Relaxed structures from a DFT study of the reaction SiH3CH3(g) → SiH2CH3* + H* (dissociative adsorption) at the two atoms of one dimer (bare Ge and bare Ge) on otherwise H-covered Ge(001)-2×1

They can include metastable forms and reference structures, such as a clean host or a free molecule. Learned potentials proposed many of the starting structures, and made any amorphous part.

A slab (CGe112H52Si), relaxed in r2SCAN+rVV10 with the first 64 atoms held:
166
Lattice="16.001 0 0 0 16.001 0 0 0 27.5" pbc="T T F"
H 2 0.829 6
H 6 0.829 6
H 10.001 0.829 6
H 14.001 0.829 6
H 2 3.171 6
H 6 3.171 6
H 10.001 3.171 6
H 14.001 3.171 6
H 2 4.829 6
H 6 4.829 6
H 10.001 4.829 6
H 14.001 4.829 6
H 2 7.171 6
H 6 7.171 6
H 10.001 7.171 6
H 14.001 7.171 6
H 2 8.83 6
H 6 8.83 6
H 10.001 8.83 6
H 14.001 8.83 6
H 2 11.172 6
H 6 11.172 6
H 10.001 11.172 6
H 14.001 11.172 6
H 2 12.83 6
H 6 12.83 6
H 10.001 12.83 6
H 14.001 12.83 6
H 2 15.172 6
H 6 15.172 6
H 10.001 15.172 6
H 14.001 15.172 6
Ge 2 2 7
Ge 6 2 7
Ge 10.001 2 7
Ge 14.001 2 7
Ge 2 6 7
Ge 6 6 7
Ge 10.001 6 7
Ge 14.001 6 7
Ge 2 10.001 7
Ge 6 10.001 7
Ge 10.001 10.001 7
Ge 14.001 10.001 7
Ge 2 14.001 7
Ge 6 14.001 7
Ge 10.001 14.001 7
Ge 14.001 14.001 7
Ge 0 2 8.414
Ge 4 2 8.414
Ge 8.001 2 8.414
Ge 12.001 2 8.414
Ge 0 6 8.414
Ge 4 6 8.414
Ge 8.001 6 8.414
Ge 12.001 6 8.414
Ge 0 10.001 8.414
Ge 4 10.001 8.414
Ge 8.001 10.001 8.414
Ge 12.001 10.001 8.414
Ge 0 14.001 8.414
Ge 4 14.001 8.414
Ge 8.001 14.001 8.414
Ge 12.001 14.001 8.414
Ge 4.033 0 9.824
Ge 7.971 0 9.823
Ge 12.034 0 9.821
Ge 15.97 0 9.821
Ge 4.029 4 9.822
Ge 7.971 4.002 9.825
Ge 12.032 3.999 9.821
Ge 15.964 4.001 9.823
Ge 4.028 8.001 9.822
Ge 7.973 8.001 9.821
Ge 12.038 8.001 9.822
Ge 15.965 8.001 9.821
Ge 4.029 12.001 9.822
Ge 7.97 11.999 9.826
Ge 12.029 12 9.824
Ge 15.963 12 9.823
Ge 2 0 11.149
Ge 10.003 0.001 11.149
Ge 1.997 3.999 11.147
Ge 1.996 7.999 11.147
Ge 10.004 7.999 11.146
Ge 1.997 12.001 11.148
Ge 10.003 3.999 11.152
Ge 9.999 11.997 11.157
Ge 6.002 0.001 11.323
Ge 14.003 0.001 11.318
Ge 5.998 3.997 11.319
Ge 13.995 4.006 11.324
Ge 6.001 8.001 11.313
Ge 14.003 8 11.326
Ge 5.998 12.004 11.321
Ge 13.995 11.994 11.324
Ge 1.999 2 12.512
Ge 10.005 2 12.515
Ge 1.994 5.999 12.51
Ge 10.041 6.006 12.516
Ge 1.99 10 12.509
Ge 10.036 9.988 12.525
Ge 1.998 14 12.513
Ge 10.007 14.002 12.512
Ge 6.002 2.001 12.788
Ge 13.997 2.001 12.777
Ge 5.987 6.005 12.775
Ge 13.97 6.001 12.792
Ge 5.986 9.997 12.777
Ge 13.969 9.998 12.791
Ge 6.002 14.001 12.787
Ge 13.998 14.001 12.775
Ge 8.115 5.97 14.049
Ge 0.114 2.001 14.068
Ge 3.88 2 14.073
Ge 8.123 2.003 14.075
Ge 11.886 2.01 14.075
Ge 0.1 5.996 14.056
Ge 3.873 5.999 14.075
Ge 11.88 6.114 14.132
Ge 11.881 9.885 14.133
Ge 0.098 10.003 14.057
Ge 3.869 9.999 14.075
Ge 8.108 10.031 14.067
Ge 0.113 14.001 14.069
Ge 3.881 14.001 14.073
Ge 8.124 14.005 14.071
Ge 11.888 13.994 14.072
Ge 9.053 7.995 15.069
Ge 0.747 0.001 15.33
Ge 3.243 0 15.334
Ge 8.763 0.002 15.334
Ge 11.259 0.001 15.33
Ge 0.743 4.004 15.328
Ge 3.24 3.998 15.334
Ge 8.791 3.999 15.331
Ge 11.288 4.039 15.312
Ge 0.717 7.999 15.314
Ge 3.206 7.997 15.324
Ge 0.739 11.996 15.328
Ge 3.236 12.002 15.333
Ge 8.799 12.014 15.328
Ge 11.294 11.965 15.308
Ge 11.506 8 15.772
H 5.948 9.942 16.574
H 6.148 6.895 16.715
H 0.212 0.001 16.773
H 3.779 0 16.776
H 11.788 -0.001 16.775
H 0.208 4.003 16.77
H 3.778 4.004 16.777
H 8.223 4.032 16.763
H 11.783 3.996 16.77
H 0.195 7.999 16.761
H 3.7 7.989 16.782
H 0.207 11.996 16.771
H 3.775 11.995 16.776
H 8.246 12.002 16.766
H 11.784 12.01 16.767
H 8.225 15.999 16.777
H 8.293 7.973 16.865
Si 6.907 7.874 17.525
C 6.16 9.57 17.58
H 5.218 9.549 18.132
H 6.832 10.275 18.071
H 7.202 7.319 18.867

A slab (CGe112H52Si), relaxed in r2SCAN+rVV10 with the first 64 atoms held:
166
Lattice="16.001 0 0 0 16.001 0 0 0 27.5" pbc="T T F"
H 2 0.829 6
H 6 0.829 6
H 10.001 0.829 6
H 14.001 0.829 6
H 2 3.171 6
H 6 3.171 6
H 10.001 3.171 6
H 14.001 3.171 6
H 2 4.829 6
H 6 4.829 6
H 10.001 4.829 6
H 14.001 4.829 6
H 2 7.171 6
H 6 7.171 6
H 10.001 7.171 6
H 14.001 7.171 6
H 2 8.83 6
H 6 8.83 6
H 10.001 8.83 6
H 14.001 8.83 6
H 2 11.172 6
H 6 11.172 6
H 10.001 11.172 6
H 14.001 11.172 6
H 2 12.83 6
H 6 12.83 6
H 10.001 12.83 6
H 14.001 12.83 6
H 2 15.172 6
H 6 15.172 6
H 10.001 15.172 6
H 14.001 15.172 6
Ge 2 2 7
Ge 6 2 7
Ge 10.001 2 7
Ge 14.001 2 7
Ge 2 6 7
Ge 6 6 7
Ge 10.001 6 7
Ge 14.001 6 7
Ge 2 10.001 7
Ge 6 10.001 7
Ge 10.001 10.001 7
Ge 14.001 10.001 7
Ge 2 14.001 7
Ge 6 14.001 7
Ge 10.001 14.001 7
Ge 14.001 14.001 7
Ge 0 2 8.414
Ge 4 2 8.414
Ge 8.001 2 8.414
Ge 12.001 2 8.414
Ge 0 6 8.414
Ge 4 6 8.414
Ge 8.001 6 8.414
Ge 12.001 6 8.414
Ge 0 10.001 8.414
Ge 4 10.001 8.414
Ge 8.001 10.001 8.414
Ge 12.001 10.001 8.414
Ge 0 14.001 8.414
Ge 4 14.001 8.414
Ge 8.001 14.001 8.414
Ge 12.001 14.001 8.414
Ge 4.032 0 9.823
Ge 7.972 0 9.822
Ge 12.037 -0.001 9.82
Ge 15.971 0 9.821
Ge 4.028 4 9.821
Ge 7.971 4.002 9.824
Ge 12.033 4.001 9.823
Ge 15.965 4.002 9.825
Ge 4.028 8 9.821
Ge 7.974 8 9.821
Ge 12.038 8 9.824
Ge 15.965 8 9.822
Ge 4.027 12.001 9.821
Ge 7.971 12 9.823
Ge 12.032 12 9.824
Ge 15.963 12.001 9.823
Ge 2.001 0.001 11.149
Ge 1.998 4.002 11.149
Ge 1.997 8.001 11.148
Ge 10.003 7.997 11.148
Ge 1.996 12.003 11.146
Ge 10.006 15.997 11.144
Ge 10.002 3.999 11.154
Ge 10 12 11.154
Ge 6.002 -0.001 11.319
Ge 14.005 0 11.318
Ge 5.999 3.996 11.317
Ge 13.998 4.009 11.328
Ge 6.002 8 11.311
Ge 14.005 8 11.328
Ge 5.998 12.007 11.314
Ge 13.997 11.994 11.327
Ge 2.001 2.002 12.512
Ge 10.014 1.993 12.506
Ge 1.997 6.002 12.514
Ge 10.042 6.004 12.524
Ge 1.992 10.003 12.508
Ge 10.041 9.991 12.521
Ge 2 14.002 12.511
Ge 10.007 14.001 12.513
Ge 6.002 1.999 12.781
Ge 14.002 2 12.777
Ge 5.99 6.002 12.773
Ge 13.975 6.005 12.799
Ge 5.985 10 12.766
Ge 13.975 9.998 12.795
Ge 6.003 14.001 12.785
Ge 14 14.001 12.778
Ge 8.105 10.044 14.049
Ge 0.117 2.001 14.07
Ge 3.884 2 14.072
Ge 8.127 1.991 14.056
Ge 11.891 2.005 14.073
Ge 0.107 6.002 14.065
Ge 3.879 6.002 14.078
Ge 8.111 5.965 14.061
Ge 11.882 6.116 14.138
Ge 11.884 9.888 14.133
Ge 0.106 10.004 14.062
Ge 3.875 10.007 14.065
Ge 0.116 14.002 14.069
Ge 3.882 14.003 14.07
Ge 8.125 14.001 14.072
Ge 11.889 13.992 14.073
Ge 9.04 8.013 15.058
Ge 0.751 0.001 15.33
Ge 3.247 0.001 15.332
Ge 8.763 0 15.331
Ge 11.259 -0.001 15.33
Ge 0.746 4.004 15.33
Ge 3.242 3.998 15.333
Ge 8.797 3.975 15.319
Ge 11.292 4.034 15.31
Ge 0.738 8.004 15.324
Ge 3.231 8.01 15.323
Ge 0.747 11.999 15.328
Ge 3.243 12.004 15.33
Ge 8.794 12.01 15.331
Ge 11.29 11.964 15.31
Ge 11.487 8.006 15.767
H 8.066 8.163 16.728
H 0.218 0.001 16.774
H 3.784 0.001 16.775
H 8.222 0.008 16.772
H 11.787 0.001 16.776
H 0.217 4.001 16.775
H 3.778 4 16.778
H 8.228 3.958 16.751
H 11.776 3.987 16.772
H 6.219 5.823 16.796
H 0.218 8.003 16.772
H 3.751 8.033 16.773
H 0.216 12 16.772
H 3.782 11.997 16.772
H 8.23 11.981 16.764
H 11.783 12.009 16.768
C 6.34 6.287 17.777
H 9.145 6.284 17.801
H 5.506 6.972 17.937
Si 7.966 7.17 17.901
H 6.287 5.497 18.529
H 8.08 8.053 19.087

A slab (CGe112H52Si), relaxed in r2SCAN+rVV10 with the first 64 atoms held:
166
Lattice="16.001 0 0 0 16.001 0 0 0 27.5" pbc="T T F"
H 2 0.829 6
H 6 0.829 6
H 10.001 0.829 6
H 14.001 0.829 6
H 2 3.171 6
H 6 3.171 6
H 10.001 3.171 6
H 14.001 3.171 6
H 2 4.829 6
H 6 4.829 6
H 10.001 4.829 6
H 14.001 4.829 6
H 2 7.171 6
H 6 7.171 6
H 10.001 7.171 6
H 14.001 7.171 6
H 2 8.83 6
H 6 8.83 6
H 10.001 8.83 6
H 14.001 8.83 6
H 2 11.172 6
H 6 11.172 6
H 10.001 11.172 6
H 14.001 11.172 6
H 2 12.83 6
H 6 12.83 6
H 10.001 12.83 6
H 14.001 12.83 6
H 2 15.172 6
H 6 15.172 6
H 10.001 15.172 6
H 14.001 15.172 6
Ge 2 2 7
Ge 6 2 7
Ge 10.001 2 7
Ge 14.001 2 7
Ge 2 6 7
Ge 6 6 7
Ge 10.001 6 7
Ge 14.001 6 7
Ge 2 10.001 7
Ge 6 10.001 7
Ge 10.001 10.001 7
Ge 14.001 10.001 7
Ge 2 14.001 7
Ge 6 14.001 7
Ge 10.001 14.001 7
Ge 14.001 14.001 7
Ge 0 2 8.414
Ge 4 2 8.414
Ge 8.001 2 8.414
Ge 12.001 2 8.414
Ge 0 6 8.414
Ge 4 6 8.414
Ge 8.001 6 8.414
Ge 12.001 6 8.414
Ge 0 10.001 8.414
Ge 4 10.001 8.414
Ge 8.001 10.001 8.414
Ge 12.001 10.001 8.414
Ge 0 14.001 8.414
Ge 4 14.001 8.414
Ge 8.001 14.001 8.414
Ge 12.001 14.001 8.414
Ge 4.033 0 9.823
Ge 7.972 0 9.823
Ge 12.035 0 9.821
Ge 15.971 0 9.821
Ge 4.028 4 9.821
Ge 7.97 4.001 9.823
Ge 12.033 4.001 9.824
Ge 15.964 4.001 9.824
Ge 4.027 8 9.821
Ge 7.973 8 9.82
Ge 12.038 8 9.824
Ge 15.965 8.001 9.822
Ge 4.028 12.001 9.821
Ge 7.971 12 9.823
Ge 12.035 12 9.823
Ge 15.965 12 9.824
Ge 2.001 0 11.149
Ge 10.005 0 11.149
Ge 1.997 4 11.148
Ge 1.997 8.001 11.147
Ge 10.003 8.001 11.147
Ge 1.997 12.001 11.148
Ge 10.001 4 11.153
Ge 10.003 12.004 11.15
Ge 6.003 0 11.321
Ge 14.003 0 11.319
Ge 5.998 3.994 11.315
Ge 13.998 4.008 11.328
Ge 6.001 8 11.31
Ge 14.004 8 11.329
Ge 5.998 12.007 11.315
Ge 13.998 11.993 11.328
Ge 2 2 12.512
Ge 10.009 1.999 12.512
Ge 1.994 6.001 12.511
Ge 10.037 6.007 12.521
Ge 1.996 10.001 12.511
Ge 10.039 9.998 12.515
Ge 2 14.001 12.512
Ge 10.008 14.002 12.514
Ge 6.002 2 12.784
Ge 14.001 2.001 12.779
Ge 5.985 6.001 12.768
Ge 13.977 6.005 12.799
Ge 5.986 10 12.767
Ge 13.978 9.996 12.798
Ge 6.002 14.001 12.785
Ge 14 14 12.779
Ge 8.108 10.04 14.046
Ge 0.117 2.001 14.07
Ge 3.882 2 14.071
Ge 8.124 1.996 14.067
Ge 11.889 2.007 14.075
Ge 0.109 6.002 14.066
Ge 3.876 6 14.071
Ge 8.104 5.961 14.055
Ge 11.88 6.113 14.132
Ge 11.88 9.893 14.128
Ge 0.11 10 14.066
Ge 3.878 10.002 14.071
Ge 0.117 14 14.07
Ge 3.882 14.001 14.071
Ge 8.124 14.001 14.071
Ge 11.888 13.993 14.076
Ge 9.03 8.003 15.051
Ge 0.752 0 15.331
Ge 3.247 0 15.332
Ge 8.762 -0.001 15.333
Ge 11.258 0 15.331
Ge 0.749 4.004 15.329
Ge 3.245 3.999 15.331
Ge 8.791 3.986 15.328
Ge 11.288 4.037 15.311
Ge 0.748 8.001 15.329
Ge 3.244 8.001 15.33
Ge 0.749 11.998 15.329
Ge 3.245 12.002 15.331
Ge 8.79 12.008 15.332
Ge 11.286 11.965 15.313
Ge 11.484 8.006 15.752
H 8.009 8.019 16.703
H 0.219 -0.001 16.774
H 3.784 0.001 16.775
H 8.222 0.002 16.775
H 11.785 0.003 16.777
H 0.218 4 16.773
H 3.782 4.003 16.774
H 8.223 3.997 16.76
H 11.779 3.996 16.772
H 0.219 8 16.774
H 3.785 8.001 16.772
H 0.218 12 16.773
H 3.783 12 16.774
H 8.222 11.981 16.763
H 11.78 12.004 16.771
H 10.155 6.443 18.156
Si 8.414 8.183 18.178
H 9.25 9.402 18.238
H 8.59 5.777 18.655
C 9.258 6.634 18.747
H 7.111 8.412 18.849
H 9.554 6.73 19.793
